Relaxed surfaces of AgAlSeTe (Cc)

Miller indices refer to the conventional cell with roughly a = 8.8 Å, b = 8.8 Å, c = 7.2 Å, beta = 127.5°. A slab's termination, or an adsorbate's site, needn't be the most stable one. Unless it was free, the lattice is the bulk crystal's, which may come from another functional.

A (11-1) slab (6 Ag, 6 Al, 6 Se and 6 Te atoms), relaxed in r2SCAN with the first 10 atoms held:
24
Lattice="6.1883 0 0 -2.9685 6.4793 0 0 0 30.0513" pbc="T T F"
Te -1.498 5.451 11.854
Ag -0.207 1.035 12.699
Te 1.683 2.989 13.36
Ag -0.012 5.044 14.188
Se 4.577 0.559 14.93
Al 3.164 2.444 15.447
Se -1.775 4.404 16.103
Al 3.092 6.33 16.699
Te 1.478 1.811 17.352
Ag -0.199 3.874 18.198
Te 2.108 0.262 7.525
Ag 3.285 5.286 8.26
Ag 0.281 1.622 9.045
Se 1.465 4.095 9.497
Al 0.095 6.114 9.845
Se 4.378 1.547 10.613
Al 3.077 3.504 11.206
Te 1.69 5.838 18.854
Ag 2.809 1.274 19.763
Se 4.49 3.328 20.339
Al 3.142 5.294 20.976
Al 0.288 2.831 21.513
Se 1.215 0.686 21.781
Te 1.485 4.615 22.844

A (010) slab (6 Ag, 6 Al, 6 Se and 6 Te atoms), relaxed in r2SCAN:
24
Lattice="7.127 0 0 -1.9719 7.0655 0 0 0 25.5552" pbc="T T F"
Te 5.606 5.123 6.669
Se 3.149 1.961 7.542
Ag 0.488 6.439 7.93
Al 5.231 3.023 8.013
Ag 4.906 5.857 9.223
Se -0.365 1.719 9.282
Al 1.885 2.601 9.458
Te 2.161 5.204 9.718
Ag 5.596 2.735 11.465
Te 3.011 1.697 11.664
Se -1.316 5.421 11.75
Al 0.991 6.14 11.863
Al 4.554 6.14 13.692
Se 2.247 5.421 13.805
Te 6.575 1.697 13.891
Ag 2.032 2.735 14.091
Te -1.402 5.204 15.837
Al 5.448 2.601 16.097
Se 3.199 1.719 16.274
Ag 1.342 5.857 16.332
Al 1.668 3.023 17.542
Ag 4.052 6.439 17.625
Se -0.414 1.961 18.013
Te 2.042 5.123 18.886

A (11-1) slab (6 Ag, 6 Al, 6 Se and 6 Te atoms), relaxed in r2SCAN with the first 11 atoms held:
24
Lattice="6.1883 0 0 -2.9685 6.4793 0 0 0 30.155" pbc="T T F"
Ag -0.02 2.205 11.957
Se 1.6 4.199 12.699
Al 0.188 6.084 13.216
Se 4.406 1.565 13.872
Al 3.084 3.491 14.468
Te -1.498 5.451 15.121
Ag -0.207 1.035 15.967
Te 1.683 2.989 16.627
Ag -0.012 5.044 17.456
Se 4.577 0.559 18.198
Al 3.164 2.444 18.714
Se 1.586 1.405 7.282
Se 1.458 5.292 8.175
Al 0.556 3.138 8.401
Al 3.047 0.618 8.959
Te 4.583 2.676 9.702
Ag 2.852 4.789 10.378
Te 1.668 0.128 11.14
Se -1.808 4.446 19.327
Al 3.003 6.31 20.064
Te 1.327 1.945 20.533
Ag 0.217 4.512 20.973
Ag 3.165 0.752 21.956
Te 2.216 5.67 22.451

A (110) slab (6 Ag, 6 Al, 6 Se and 6 Te atoms), relaxed in r2SCAN with the first 10 atoms held:
24
Lattice="6.1883 0 0 -2.9761 6.5948 0 0 0 29.6584" pbc="T T F"
Te 1.714 3.414 11.653
Ag 3.2 1.243 12.603
Se -1.539 5.888 13.126
Ag 0.037 3.849 13.84
Se 4.82 1.725 14.675
Al -2.861 6.454 15.061
Te 1.927 4.376 15.834
Al 3.408 2.335 16.532
Te 1.722 0.397 17.056
Ag 0.231 4.82 18.005
Se 1.093 2.305 7.481
Ag 3.065 3.626 8.179
Ag 2.718 0.749 8.764
Se -1.257 4.837 9.314
Al 0.189 2.866 9.573
Te 4.912 0.809 10.405
Al 3.404 5.344 11.127
Se 4.644 2.87 18.522
Ag 0.204 1.019 19.321
Se 1.985 5.374 19.935
Al 3.336 3.389 20.495
Al -0.001 5.752 21.114
Te 1.873 1.45 21.477
Te -1.211 3.958 22.407

A (20-1) slab (6 Ag, 6 Al, 6 Se and 6 Te atoms), relaxed in r2SCAN with the first 8 atoms held:
24
Lattice="7.2353 0 0 -1.9358 6.9715 0 0 0 25.582" pbc="T T F"
Te 3.017 1.963 11.571
Al 3.188 4.574 11.616
Ag 0.426 0.936 11.814
Se 5.499 5.243 11.825
Al -0.6 4.459 13.802
Te 1.87 5.322 13.757
Ag 4.102 1.121 14
Se 6.609 2.053 14.011
Te -1.443 5.342 6.717
Se 3.006 1.594 7.492
Al 0.942 0.51 7.947
Ag 3.665 4.218 7.989
Ag -0.695 4.847 9.321
Te 6.569 1.9 9.417
Al 4.153 0.882 9.452
Se 2.052 5.453 9.683
Te 5.486 5.561 15.864
Al 0.491 1.201 15.997
Se 2.782 2.011 16.181
Ag 2.758 4.864 16.403
Al 4.206 0.69 17.554
Ag -0.042 4.432 17.677
Te 6.485 1.79 18.217
Se 1.923 5.722 18.719
